Relaxed surfaces of Ca2OBr2 (P21/m)

Miller indices refer to the conventional cell with roughly a = 9.6 Å, b = 4.1 Å, c = 6.8 Å, beta = 102.4°. A slab's termination, or an adsorbate's site, needn't be the most stable one. Unless it was free, the lattice is the bulk crystal's, which may come from another functional.

A (001) slab (8 Br, 8 Ca and 4 O atoms), relaxed in r2SCAN:
20
Lattice="4.0672 0 0 0 9.7794 0 0 0 26.3205" pbc="T T F"
Br 3.05 9.207 7.494
Br 1.017 5.132 8.367
Ca 1.017 1.722 8.695
Ca 1.017 8.053 9.314
O 3.05 2.35 9.501
O 1.017 0.185 10.278
Ca 3.05 4.33 10.282
Ca 3.05 0.744 11.105
Br 3.05 7.171 11.194
Br 1.017 3.39 12.205
Br 3.05 0.54 14.115
Br 1.017 6.538 15.127
Ca 1.017 3.186 15.216
O 3.05 3.745 16.042
Ca 1.017 9.379 16.039
O 1.017 1.58 16.819
Ca 3.05 5.656 17.007
Ca 3.05 2.208 17.625
Br 3.05 8.577 17.954
Br 1.017 4.502 18.827

A (100) slab (8 Br, 8 Ca and 4 O atoms), relaxed in r2SCAN:
20
Lattice="4.0672 0 0 0 6.7179 0 0 0 32.7956" pbc="T T F"
Br 1.017 4.348 7.513
Ca 3.05 5.853 8.719
Br 1.017 0.89 9.952
O 3.05 4.716 10.491
Ca 1.017 3.773 10.833
Ca 3.05 5.917 12.379
O 1.017 4.978 12.748
Br 3.05 2.107 13.159
Ca 1.017 3.771 14.501
Br 3.05 5.452 15.694
Br 1.017 2.262 17.102
Ca 3.05 3.943 18.295
Br 1.017 5.608 19.636
O 3.05 2.737 20.047
Ca 1.017 1.798 20.416
Ca 3.05 3.942 21.963
O 1.017 2.999 22.305
Br 3.05 0.107 22.844
Ca 1.017 1.862 24.076
Br 3.05 3.367 25.282

A (101) slab (12 Br, 12 Ca and 6 O atoms), relaxed in r2SCAN:
30
Lattice="4.0672 0 0 0 12.8992 0 0 0 31.4459" pbc="T T F"
Br 1.017 11.359 7.615
Ca 1.017 8.737 9.547
Ca 3.05 11.692 9.535
Br 3.05 6.134 9.693
O 3.05 9.649 9.978
Br 1.017 12.092 11.637
O 1.017 8.217 11.708
Ca 1.017 6.089 11.834
Ca 3.05 9.083 12.145
Br 1.017 3.15 12.462
Br 3.05 6.309 13.917
Ca 1.017 0.366 14.421
Ca 3.05 3.403 14.508
O 3.05 1.303 14.833
Br 3.05 10.524 14.782
O 1.017 12.749 16.612
Br 1.017 3.528 16.664
Ca 1.017 10.649 16.938
Ca 3.05 0.787 17.025
Br 1.017 7.743 17.529
Br 3.05 10.902 18.984
Ca 1.017 4.969 19.301
Ca 3.05 7.963 19.612
O 3.05 5.835 19.738
Br 3.05 1.96 19.809
O 1.017 4.403 21.468
Br 1.017 7.918 21.753
Ca 1.017 2.361 21.911
Ca 3.05 5.315 21.899
Br 3.05 2.693 23.831

A (10-2) slab (16 Br, 16 Ca and 8 O atoms), relaxed in r2SCAN:
40
Lattice="4.0672 0 0 0 19.4019 0 0 0 30.8241" pbc="T T F"
Br 3.05 17.742 7.431
Ca 1.017 15.996 8.749
Ca 1.017 0.002 9.44
Br 3.05 14.383 9.8
Br 1.017 3.215 10.347
O 1.017 17.388 10.341
O 3.05 0.256 10.418
Br 3.05 7.322 10.962
Ca 3.05 17.565 11.303
Ca 3.05 1.796 11.878
Ca 1.017 5.608 12.248
Ca 1.017 9.047 12.908
Br 1.017 0.209 13.304
Br 3.05 4.123 13.715
Br 1.017 12.244 13.747
O 1.017 7.039 13.833
O 3.05 9.32 13.898
Br 3.05 16.216 14.005
Ca 3.05 7.251 14.799
Ca 3.05 10.888 15.325
Ca 1.017 14.696 15.499
Ca 1.017 18.332 16.025
Br 1.017 9.367 16.819
O 1.017 16.264 16.926
O 3.05 18.544 16.991
Br 1.017 2.059 17.109
Br 3.05 13.339 17.077
Br 3.05 5.973 17.52
Ca 3.05 16.537 17.916
Ca 3.05 0.573 18.576
Ca 1.017 4.385 18.946
Ca 1.017 8.019 19.521
Br 1.017 18.262 19.862
O 1.017 5.926 20.406
Br 3.05 2.966 20.477
O 3.05 8.195 20.483
Br 1.017 11.2 21.024
Ca 3.05 6.18 21.384
Ca 3.05 9.587 22.075
Br 1.017 7.842 23.393
